Relaxed structures from a DFT study of these cases:
- an O vacancy with added N near the interface of amorphous Al2O3 on amorphous In3GaZn2O8
- an O vacancy near the interface of amorphous Al2O3 on amorphous In3GaZn2O8

They can include metastable forms and reference structures, such as a clean host or a free molecule. Learned potentials proposed many of the starting structures, and made any amorphous part.

A periodic cell (Al52Ga10In30NO157Zn20, charge +1), relaxed in r2SCAN:
270
Lattice="11 0 0 0 11 0 0 0 26.1985" pbc="T T T"
In 8.396 3.457 0.229
O 7.346 9.436 0.296
In 2.611 3.501 0.51
O 0.386 7.623 0.548
O 5.63 6.999 0.629
Zn 3.489 0.316 0.697
Zn 6.779 0.215 0.837
O 9.257 5.205 0.937
O 5.888 3.078 1.129
Ga 5.726 5.075 1.065
In 3.622 7.338 1.069
O 3.821 5.106 1.393
In 9.046 9.028 1.39
In 0.188 5.681 1.471
Zn 10.97 2.312 1.584
O 9.089 2.279 1.732
O 3.156 9.596 1.663
O 3.25 1.941 1.948
Zn 1.235 9.992 1.905
O 1.011 3.825 2.312
O 5.726 0.059 2.471
O 0.751 0.785 2.657
Zn 8.396 5.58 2.654
O 9.07 7.437 2.655
O 8.726 10.603 2.666
In 5.271 2.088 2.826
O 6.463 5.496 2.787
O 3.818 7.224 3.096
Zn 4.054 5.12 3.392
Ga 2.274 1.522 3.508
O 0.539 6.477 3.465
O 0.172 9.375 3.523
In 4.221 9.437 3.516
Zn 8.792 2.709 3.554
Ga 10.196 0 3.724
O 7.088 1.932 3.966
O 9.402 4.492 4.027
Ga 10.123 7.615 4.15
O 6.099 8.851 4.142
O 4.64 3.489 4.238
In 7.168 10.662 4.204
O 3.455 0.307 4.296
In 0.595 4.341 4.343
Zn 2.252 7.076 4.304
O 10.008 1.553 4.644
In 6.449 6.836 4.584
O 2.586 5.252 4.801
O 1.751 2.548 4.932
O 8.502 7.087 5.2
O 2.932 8.665 5.182
Zn 1.168 9.44 5.296
O 8.938 10.175 5.497
In 6.289 2.852 5.663
O 6.828 4.945 5.698
O 10.882 8.02 5.835
O 6.311 0.427 6.006
Zn 4.258 0.464 6.053
In 8.931 4.994 6.108
In 3.148 3.873 6.184
O 5.118 6.883 6.232
O 0.075 4.826 6.301
In 9.161 1.051 6.512
Zn 1.192 1.551 6.571
O 4.493 2.329 6.624
O 8.121 2.934 6.775
O 1.168 10.608 6.787
In 8.921 8.406 6.901
Zn 0.397 6.53 7.107
In 3.884 8.228 7.109
Zn 5.85 5.476 7.327
O 10.636 1.903 7.593
O 4.264 10.268 7.606
O 2.111 2.851 7.736
O 9.427 6.418 7.721
O 1.794 7.742 7.852
O 7.163 8.725 7.974
In 6.403 10.741 8.027
O 4.17 4.702 8.072
Ga 0.953 9.461 8.184
O 8.344 0.509 8.383
In 3.979 2.548 8.713
O 10.192 9.134 8.742
O 5.938 1.709 8.909
In 7.764 2.776 8.875
O 6.835 4.833 8.919
In 0.385 3.025 9.126
O 4.369 8.011 9.227
Zn 8.65 5.591 9.291
O 9.445 3.839 9.71
Zn 2.293 7.494 9.806
O 1.799 9.655 9.819
In 6.564 8.157 9.914
In 3.935 10.095 9.864
O 3.249 1.067 9.993
In 4.828 5.204 10.057
In 9.276 0.087 10.173
O 6.057 10.199 10.182
Ga 10.171 8.049 10.315
O 10.851 1.362 10.43
O 1.86 3.743 10.389
O 8.509 7.215 10.411
O 0.541 6.9 10.597
Zn 1.492 0.439 10.669
O 4.637 3.247 10.721
Zn 5.95 1.624 10.915
O 7.95 1.668 10.87
O 3.214 6.313 11.06
O 6.02 6.497 11.16
O 9.878 9.519 11.489
Ga 3.011 2.754 11.579
In 1.443 5.317 11.84
In 9.243 2.945 11.855
O 3.726 9.539 11.995
Zn 7.885 6.392 12.143
O 2.111 1.295 12.326
In 4.493 7.488 12.3
O 10.858 4.015 12.407
O 7.953 4.53 12.567
O 5.297 1.243 12.679
O 6.249 8.59 12.665
Zn 5.517 10.361 12.782
O 2.903 4.086 12.854
O 10.014 1.411 13.294
Ga 9.932 8.98 13.277
O 8.713 7.583 13.48
Ga 0.833 1.458 13.596
In 2.458 9.498 13.637
O 0.633 8.396 13.713
O 0.93 5.674 14.021
O 3.402 7.558 14.004
Al 10.961 4.241 14.133
Ga 5.895 2.078 14.179
O 5.689 3.923 14.229
Al 7.541 4.236 14.261
Zn 3.861 4.524 14.352
O 7.705 2.432 14.453
In 7.146 8.532 14.562
O 1.302 10.969 14.575
O 0.913 2.896 14.74
O 6.365 10.482 14.654
O 9.417 9.942 14.8
Al 0.763 7.111 14.935
O 9.436 4.528 14.973
In 9.145 1.099 15.208
O 7.282 5.734 15.329
O 3.062 9.421 15.717
O 10.216 7.274 15.843
Al 3.648 7.674 15.843
O 5.249 1.603 15.905
O 4.056 5.797 15.892
Al 8.98 5.984 15.919
O 5.625 7.719 15.928
O 1.926 6.919 16.222
Al 6.151 0.098 16.265
O 3.001 3.552 16.277
Al 9.773 8.981 16.287
Al 1.808 10.552 16.262
Al 5.78 5.888 16.373
Al 1.214 2.668 16.495
O 8.086 8.503 16.61
O 10.377 2.089 16.713
Al 2.384 5.222 16.674
O 7.829 0.428 16.793
O 2.042 1.168 16.882
Al 4.545 2.904 16.926
O 0.275 9.755 16.949
O 0.637 4.338 17.065
O 5.743 4.215 17.214
Al 9.775 3.6 17.441
O 5.5 9.898 17.384
O 8.888 5.179 17.498
Al 6.54 8.325 17.466
O 3.865 7.806 17.845
O 8.039 2.909 17.863
O 6.633 6.451 17.95
Al 7.275 4.493 18.102
O 2.586 10.298 18.236
Al 4.093 9.459 18.337
Al 7.928 1.246 18.351
O 4.21 2.053 18.419
O 2.549 5.348 18.429
Al 2.54 1.172 18.701
Al 0.825 9.67 18.688
O 1.424 2.607 18.822
Al 2.695 7.018 18.893
Al 1.104 4.417 19.059
O 1.311 8.039 19.147
O 6.487 0.63 19.197
O 10.183 3.536 19.246
O 6.837 8.613 19.225
O 10.155 9.143 19.318
O 9.32 0.929 19.412
O 0.026 5.789 19.476
O 0.777 0.246 19.603
Al 10.891 1.891 19.567
Al 7.224 6.887 19.655
Al 5.07 1.587 19.918
O 7.512 4.793 19.867
Al 10.664 7.483 19.916
Al 9.434 5.098 20.029
O 8.92 6.869 20.059
O 4.545 9.43 20.141
Al 6.402 10.043 20.295
Al 9.504 10.407 20.312
O 3.373 0.942 20.395
O 3.411 6.88 20.501
O 1.852 4.367 20.846
O 5.928 6.47 20.814
O 5.909 2.901 20.887
O 7.993 10.2 21.118
Al 6.124 4.724 21.238
Al 4.812 7.83 21.246
O 0.44 1.961 21.304
O 5.579 0.412 21.419
Al 0.974 0.249 21.527
O 2.105 9.869 21.53
Al 3.799 10.554 21.485
Al 2.96 5.55 21.551
O 0.175 7.456 21.629
O 9.752 4.771 21.771
O 10.434 10.449 21.803
Al 1.426 3.158 22.05
O 6.149 8.793 21.966
O 4.41 4.679 22.098
Al 6.433 1.786 22.204
Al 1.752 8.185 22.304
Al 0.186 5.824 22.6
O 3.644 8.274 22.601
O 8.136 2.108 22.7
Al 7.578 9.44 22.651
O 7.139 4.781 22.783
O 1.976 6.352 22.77
O 2.893 2.557 22.879
Al 8.694 3.861 22.86
O 0.714 4.103 23.292
O 3.965 10.944 23.333
O 1.167 0.58 23.445
Al 10.407 9.881 23.442
Al 4.229 3.556 23.457
O 8.996 8.765 23.486
O 5.605 2.414 23.633
O 7.054 10.849 23.696
O 0.834 8.862 23.772
Al 2.782 1.108 23.874
O 5.012 6.312 24.146
Al 8.331 1.08 24.207
O 10.353 6.077 24.151
Al 4.079 7.744 24.202
Al 6.585 5.655 24.255
Al 5.376 10.653 24.366
O 9.857 0.239 24.511
O 9.27 3.695 24.499
Al 9.32 7.362 24.622
O 7.585 7.022 24.848
O 5.281 8.954 24.83
Al 10.984 4.146 24.875
Al 0.565 0.829 25.203
O 4.121 3.503 25.221
O 2.792 7.92 25.447
Al 5.704 2.568 25.545
Al 1.132 8.674 25.489
O 2.417 1.341 25.562
O 7.453 1.71 25.608
O 6.637 4.488 25.586
O 5.139 0.703 25.79
O 0.107 2.445 25.797
Al 6.496 8.095 25.802
O 1.176 4.868 25.994
N 10.183 8.249 26.027
O 0.94 10.316 26.177

A periodic cell (Al52Ga10In30NO157Zn20, charge +1), relaxed in r2SCAN:
270
Lattice="11 0 0 0 11 0 0 0 26.1985" pbc="T T T"
O 0.5 10.151 0.104
In 8.285 3.502 0.294
O 7.445 9.454 0.269
O 5.579 7.076 0.608
Zn 3.581 0.326 0.742
In 2.578 3.692 0.676
Zn 6.841 0.214 0.817
O 9.23 5.17 1.039
Ga 5.734 5.195 1.064
In 3.526 7.444 1.114
O 5.986 3.152 1.154
O 1.418 7.839 1.213
In 9.26 9.103 1.195
In 10.958 6.326 1.299
O 3.858 5.188 1.443
Zn 0.032 2.319 1.551
O 9.165 2.29 1.704
O 3.331 9.669 1.702
O 3.387 1.978 1.856
Zn 1.368 9.77 1.949
O 5.862 0.084 2.481
O 1.305 3.441 2.499
O 9.314 7.46 2.515
O 0.866 0.698 2.555
O 8.843 10.564 2.601
In 5.322 2.099 2.823
O 6.504 5.587 2.792
Zn 8.434 5.639 2.755
O 3.978 7.269 3.182
Ga 2.266 1.725 3.385
Zn 4.141 5.192 3.435
Ga 10.35 0.048 3.549
Zn 8.875 2.693 3.542
O 0.549 6.459 3.519
O 0.216 9.376 3.629
In 4.281 9.525 3.564
O 7.161 1.968 3.957
O 9.441 4.467 4.036
O 3.518 0.458 4.225
O 4.696 3.52 4.237
Zn 2.301 7.125 4.221
Ga 10.178 7.675 4.158
In 7.259 10.696 4.184
In 0.646 4.412 4.291
O 6.124 8.931 4.277
O 10.062 1.481 4.616
In 6.401 6.888 4.577
O 2.634 5.302 4.812
O 1.788 2.559 4.989
O 8.518 7.095 5.087
O 2.925 8.725 5.195
Zn 1.162 9.477 5.369
O 8.847 10.146 5.592
In 6.319 2.862 5.652
O 6.843 4.979 5.728
O 10.854 8.058 5.901
Zn 4.274 0.52 6
O 6.327 0.506 5.989
In 8.963 4.987 6.085
In 3.154 3.881 6.157
O 0.11 4.85 6.285
O 5.122 6.892 6.274
In 9.189 1.02 6.486
Zn 1.198 1.591 6.563
O 4.511 2.376 6.641
O 8.162 2.934 6.758
In 8.88 8.388 6.878
O 1.09 10.664 6.851
Zn 0.408 6.548 7.085
In 3.872 8.267 7.099
Zn 5.84 5.472 7.333
O 10.631 2.033 7.517
O 4.272 10.311 7.577
O 9.388 6.411 7.692
O 2.106 2.87 7.762
O 1.786 7.769 7.863
O 7.147 8.73 7.989
In 6.417 10.755 7.985
O 4.162 4.722 8.092
Ga 0.918 9.466 8.217
O 8.363 0.544 8.378
In 3.995 2.547 8.711
O 10.164 9.144 8.784
O 5.947 1.708 8.912
In 7.78 2.754 8.858
O 6.815 4.815 8.91
In 0.374 3.046 9.15
O 4.353 8.041 9.226
Zn 8.628 5.59 9.269
O 9.429 3.842 9.713
Zn 2.298 7.505 9.807
O 1.802 9.658 9.834
In 6.557 8.177 9.927
In 3.941 10.109 9.851
O 3.248 1.076 9.989
In 4.822 5.196 10.079
In 9.266 0.06 10.176
O 6.061 10.223 10.171
Ga 10.16 8.041 10.335
O 10.859 1.329 10.355
O 1.859 3.753 10.398
O 8.501 7.199 10.41
O 0.543 6.902 10.598
Zn 1.497 0.435 10.67
O 4.635 3.237 10.724
Zn 5.957 1.59 10.914
O 7.955 1.649 10.873
O 3.21 6.315 11.061
O 6.014 6.504 11.154
O 9.86 9.509 11.509
Ga 3.01 2.756 11.584
In 1.432 5.325 11.848
In 9.208 2.941 11.877
O 3.723 9.544 11.999
Zn 7.878 6.388 12.143
O 2.094 1.304 12.317
In 4.486 7.488 12.303
O 10.846 3.996 12.393
O 7.922 4.526 12.562
O 5.284 1.239 12.679
O 6.244 8.593 12.659
Zn 5.493 10.356 12.803
O 2.905 4.096 12.853
O 10.006 1.395 13.288
Ga 9.916 8.973 13.294
O 8.694 7.574 13.485
Ga 0.823 1.446 13.6
In 2.449 9.479 13.643
O 0.62 8.388 13.717
O 0.899 5.674 13.996
O 3.394 7.539 14.005
Al 10.944 4.232 14.121
Ga 5.879 2.067 14.187
O 5.67 3.91 14.232
Al 7.52 4.229 14.26
O 7.694 2.42 14.432
Zn 3.84 4.505 14.38
In 7.126 8.515 14.572
O 1.307 10.963 14.575
O 0.91 2.895 14.728
O 6.338 10.465 14.659
O 9.401 9.934 14.811
Al 0.742 7.098 14.934
O 9.415 4.523 14.95
In 9.129 1.089 15.208
O 7.262 5.723 15.327
O 3.051 9.4 15.717
O 10.196 7.262 15.839
O 5.232 1.588 15.911
O 4.04 5.782 15.908
Al 8.962 5.971 15.915
Al 3.63 7.65 15.852
O 5.611 7.698 15.934
O 1.907 6.895 16.213
Al 6.13 0.079 16.276
O 2.989 3.541 16.276
Al 9.757 8.967 16.299
Al 1.805 10.539 16.272
Al 5.765 5.868 16.383
Al 1.2 2.66 16.489
O 8.069 8.487 16.613
O 10.364 2.087 16.692
Al 2.359 5.206 16.695
O 7.811 0.417 16.784
O 2.024 1.162 16.885
Al 4.529 2.888 16.94
O 0.268 9.736 16.942
O 0.623 4.326 17.056
O 5.732 4.195 17.216
Al 9.765 3.591 17.442
O 5.484 9.868 17.385
O 8.874 5.165 17.488
Al 6.528 8.297 17.478
O 8.028 2.897 17.855
O 3.841 7.776 17.851
O 6.619 6.427 17.96
Al 7.264 4.479 18.11
O 2.57 10.279 18.215
Al 7.904 1.236 18.346
Al 4.072 9.432 18.332
O 4.187 2.046 18.433
O 2.527 5.325 18.449
Al 2.518 1.157 18.71
Al 0.816 9.644 18.681
O 1.409 2.6 18.833
Al 2.691 6.99 18.93
Al 1.09 4.399 19.096
O 6.456 0.62 19.171
O 10.168 3.522 19.242
O 1.308 8.019 19.159
O 6.821 8.58 19.233
O 10.139 9.115 19.295
O 9.313 0.909 19.378
O 0.009 5.771 19.486
O 0.772 0.236 19.577
Al 10.872 1.879 19.565
Al 7.209 6.853 19.681
Al 5.051 1.569 19.936
O 7.503 4.773 19.874
Al 10.655 7.466 19.933
Al 9.419 5.072 20.049
O 8.908 6.846 20.088
O 4.52 9.402 20.125
Al 6.37 10.027 20.281
Al 9.469 10.382 20.277
O 3.346 0.909 20.393
O 3.42 6.819 20.523
O 5.917 6.43 20.846
O 5.896 2.876 20.914
O 1.809 4.353 20.907
O 7.958 10.235 21.081
O 0.413 1.944 21.305
Al 6.105 4.683 21.282
Al 4.806 7.803 21.259
O 5.554 0.401 21.4
Al 0.941 0.227 21.483
O 2.066 9.854 21.541
Al 3.776 10.508 21.479
Al 2.945 5.526 21.611
O 0.171 7.443 21.639
O 9.783 4.701 21.769
O 10.404 10.428 21.752
O 6.148 8.799 21.939
Al 1.37 3.133 22.107
Al 6.418 1.753 22.245
O 4.361 4.597 22.159
Al 1.717 8.184 22.38
Al 0.176 5.8 22.604
O 3.633 8.301 22.568
Al 7.55 9.511 22.63
O 8.119 2.155 22.713
O 7.155 4.794 22.799
O 1.951 6.347 22.808
Al 8.712 3.886 22.925
O 2.794 2.446 22.955
O 3.96 10.915 23.302
O 1.032 0.47 23.428
O 0.718 4.102 23.38
O 8.978 8.861 23.438
Al 10.444 9.957 23.428
Al 4.134 3.46 23.509
O 7.021 10.952 23.641
O 5.567 2.407 23.669
Al 2.671 0.928 23.868
O 0.779 8.835 23.851
O 10.165 6.045 24.027
O 4.99 6.364 24.058
Al 8.326 1.161 24.222
Al 6.545 5.705 24.221
Al 4.106 7.821 24.182
Al 5.365 10.711 24.36
O 9.803 0.265 24.537
Al 9.255 7.424 24.482
O 9.289 3.588 24.577
O 7.544 7.07 24.806
O 5.333 9.013 24.804
Al 0 4.036 24.976
Al 0.511 0.697 25.271
O 3.995 3.408 25.289
O 2.815 7.986 25.343
O 2.341 0.823 25.552
O 7.441 1.738 25.638
Al 5.659 2.577 25.587
O 6.566 4.548 25.561
Al 1.077 8.49 25.63
O 5.168 0.73 25.803
O 0.312 2.397 25.798
Al 6.51 8.145 25.808
N 10.24 7.922 25.95
O 0.97 4.934 26.191

A periodic cell (Al52Ga10In30NO157Zn20, charge +2, net moment 1 μB), relaxed in r2SCAN:
270
Lattice="11 0 0 0 11 0 0 0 26.1985" pbc="T T T"
O 0.69 10.167 0.016
In 8.365 3.469 0.227
O 0.217 7.583 0.271
O 7.362 9.45 0.279
In 2.594 3.59 0.596
O 5.696 7.026 0.633
Zn 3.551 0.309 0.743
Zn 6.784 0.241 0.809
O 9.201 5.211 0.961
O 5.886 3.099 1.122
Ga 5.75 5.095 1.055
In 3.706 7.372 1.12
O 3.848 5.159 1.405
In 0.124 5.664 1.517
In 8.911 8.987 1.533
Zn 10.979 2.276 1.619
O 9.101 2.288 1.711
O 3.13 9.577 1.678
O 3.247 1.961 1.937
Zn 1.217 10.01 1.932
O 1.016 3.821 2.31
O 5.717 0.076 2.434
O 0.771 0.772 2.689
Zn 8.369 5.524 2.713
O 9.174 7.339 2.656
O 8.726 10.63 2.7
In 5.281 2.102 2.823
O 6.442 5.51 2.802
O 3.899 7.246 3.144
Zn 4.154 5.153 3.427
O 0.608 6.488 3.44
Ga 2.295 1.525 3.519
Zn 8.825 2.691 3.549
O 0.167 9.352 3.541
In 4.242 9.456 3.54
Ga 10.175 10.948 3.834
O 7.102 1.943 3.959
O 9.44 4.481 4.036
O 6.154 8.874 4.093
O 4.674 3.492 4.237
Ga 10.18 7.59 4.181
In 7.167 10.708 4.224
O 3.509 0.336 4.294
Zn 2.314 7.078 4.331
In 0.644 4.338 4.357
In 6.479 6.874 4.618
O 10.032 1.566 4.65
O 2.632 5.253 4.8
O 1.783 2.555 4.94
O 8.539 7.116 5.202
O 2.956 8.69 5.192
Zn 1.191 9.441 5.326
O 8.997 10.205 5.478
In 6.306 2.881 5.66
O 6.863 4.976 5.694
O 10.923 8.012 5.856
O 6.341 0.442 6.023
Zn 4.283 0.487 6.074
In 8.967 4.982 6.129
In 3.162 3.898 6.221
O 5.133 6.901 6.235
O 0.116 4.857 6.29
In 9.187 1.08 6.534
Zn 1.214 1.57 6.592
O 4.518 2.351 6.627
O 8.123 2.951 6.779
O 1.141 10.628 6.801
In 8.961 8.404 6.926
Zn 0.429 6.534 7.147
In 3.907 8.239 7.135
Zn 5.876 5.491 7.333
O 10.644 2.025 7.548
O 4.288 10.28 7.609
O 9.451 6.404 7.728
O 2.14 2.852 7.757
O 1.825 7.754 7.862
O 7.189 8.729 7.966
In 6.435 10.748 8.044
O 4.189 4.72 8.068
Ga 0.971 9.469 8.201
O 8.382 0.518 8.395
In 4.006 2.548 8.723
O 10.213 9.112 8.735
O 5.962 1.712 8.917
In 7.777 2.79 8.889
O 6.848 4.843 8.919
In 0.395 3.032 9.154
O 4.404 8.018 9.236
Zn 8.665 5.593 9.308
O 9.449 3.842 9.736
Zn 2.299 7.509 9.828
O 1.825 9.649 9.828
In 6.586 8.159 9.921
In 3.966 10.096 9.878
O 3.277 1.062 9.993
In 4.827 5.217 10.06
In 9.266 0.101 10.221
O 6.093 10.202 10.18
Ga 10.18 8.05 10.323
O 10.878 1.336 10.39
O 1.868 3.76 10.401
O 8.52 7.217 10.416
O 0.547 6.899 10.599
Zn 1.52 0.438 10.671
O 4.644 3.258 10.72
Zn 5.955 1.637 10.928
O 7.953 1.683 10.886
O 3.221 6.322 11.064
O 6.033 6.496 11.162
O 9.882 9.518 11.493
Ga 3.019 2.771 11.588
In 9.226 2.967 11.888
In 1.444 5.328 11.859
O 3.741 9.538 11.996
Zn 7.885 6.401 12.154
O 2.118 1.312 12.319
In 4.51 7.485 12.307
O 10.855 4.024 12.424
O 7.951 4.545 12.594
O 5.294 1.247 12.682
O 6.264 8.595 12.657
Zn 5.517 10.363 12.793
O 2.912 4.102 12.857
O 10.014 1.403 13.278
Ga 9.934 8.979 13.284
O 8.716 7.581 13.489
Ga 0.834 1.46 13.585
In 2.46 9.485 13.627
O 0.633 8.388 13.711
O 0.933 5.672 14.038
O 3.403 7.55 13.999
Ga 5.894 2.075 14.185
O 5.686 3.92 14.246
Al 10.959 4.244 14.152
Al 7.531 4.235 14.281
O 7.708 2.429 14.443
Zn 3.86 4.525 14.362
In 7.146 8.533 14.564
O 1.304 10.962 14.55
O 0.909 2.888 14.739
O 6.354 10.477 14.654
O 9.407 9.941 14.799
Al 0.759 7.113 14.944
O 9.44 4.515 15.02
In 9.149 1.097 15.202
O 7.28 5.73 15.345
O 3.07 9.42 15.707
O 10.213 7.276 15.85
Al 3.647 7.67 15.838
O 5.246 1.601 15.909
O 4.049 5.798 15.894
Al 8.973 5.995 15.939
O 5.622 7.715 15.927
O 1.925 6.927 16.228
Al 1.811 10.551 16.235
Al 6.144 0.093 16.264
O 2.994 3.554 16.275
Al 9.765 8.98 16.286
Al 5.77 5.885 16.378
Al 1.213 2.668 16.495
O 8.082 8.492 16.612
O 10.376 2.086 16.714
Al 2.377 5.225 16.671
O 7.824 0.424 16.781
O 2.043 1.164 16.861
Al 4.537 2.904 16.923
O 0.281 9.751 16.918
O 0.63 4.345 17.051
O 5.73 4.216 17.221
Al 9.767 3.616 17.405
O 5.502 9.891 17.387
O 8.883 5.198 17.523
Al 6.536 8.315 17.467
O 8.031 2.921 17.834
O 3.866 7.795 17.847
O 6.618 6.448 17.959
Al 7.264 4.498 18.102
O 2.586 10.291 18.219
Al 7.915 1.261 18.327
Al 4.086 9.45 18.32
O 4.191 2.053 18.415
O 2.542 5.343 18.43
Al 0.823 9.655 18.646
Al 2.528 1.167 18.674
O 1.416 2.609 18.794
Al 2.691 7.011 18.893
Al 1.09 4.416 19.043
O 1.308 8.036 19.14
O 6.47 0.648 19.177
O 10.174 3.537 19.221
O 6.826 8.604 19.23
O 10.141 9.133 19.268
O 9.311 0.928 19.374
O 0.776 0.246 19.539
Al 10.874 1.894 19.521
O 0.017 5.787 19.466
Al 7.211 6.877 19.665
Al 5.05 1.594 19.91
O 7.495 4.787 19.872
Al 10.652 7.479 19.895
Al 9.423 5.09 20.009
O 8.909 6.864 20.07
O 4.536 9.427 20.133
Al 6.384 10.058 20.258
Al 9.474 10.396 20.253
O 3.339 0.939 20.388
O 3.398 6.873 20.511
O 5.913 6.459 20.834
O 5.883 2.902 20.892
O 1.835 4.359 20.851
O 7.969 10.234 21.078
Al 6.111 4.711 21.248
Al 4.806 7.831 21.245
O 0.437 1.941 21.273
Al 0.977 0.23 21.406
O 5.557 0.419 21.402
O 2.095 9.853 21.519
Al 3.793 10.551 21.459
Al 2.948 5.538 21.561
O 0.17 7.452 21.605
O 9.763 4.737 21.749
O 10.433 10.453 21.718
Al 1.396 3.143 22.04
O 6.141 8.799 21.977
O 4.373 4.642 22.14
Al 6.411 1.788 22.206
Al 1.736 8.159 22.28
Al 0.172 5.81 22.571
O 3.626 8.26 22.604
Al 7.57 9.496 22.616
O 8.113 2.126 22.704
O 7.146 4.779 22.783
O 1.955 6.344 22.773
O 2.814 2.472 22.914
Al 8.706 3.865 22.867
O 0.714 4.095 23.304
O 3.943 10.909 23.302
O 1.06 0.454 23.449
O 9.027 8.888 23.429
Al 10.485 10.022 23.392
Al 4.152 3.49 23.472
O 5.569 2.407 23.642
O 7.028 10.885 23.676
O 0.783 8.82 23.788
Al 2.693 0.983 23.856
O 10.279 6.114 24.064
Al 8.305 1.109 24.206
Al 6.573 5.664 24.228
O 4.998 6.309 24.17
Al 4.096 7.748 24.193
Al 5.354 10.67 24.342
Al 9.272 7.43 24.42
O 9.822 0.281 24.534
O 9.302 3.649 24.515
O 7.567 7.075 24.752
O 5.269 8.975 24.83
Al 0.018 4.069 24.896
O 4.035 3.431 25.248
Al 0.531 0.764 25.259
Al 1.262 8.667 25.444
Al 5.664 2.557 25.548
O 2.841 7.906 25.485
O 2.375 1.035 25.555
O 7.429 1.726 25.613
O 6.621 4.51 25.571
O 5.137 0.703 25.782
O 0.229 2.43 25.827
Al 6.507 8.119 25.76
O 1.124 4.917 26.023
N 9.969 8.053 26.118
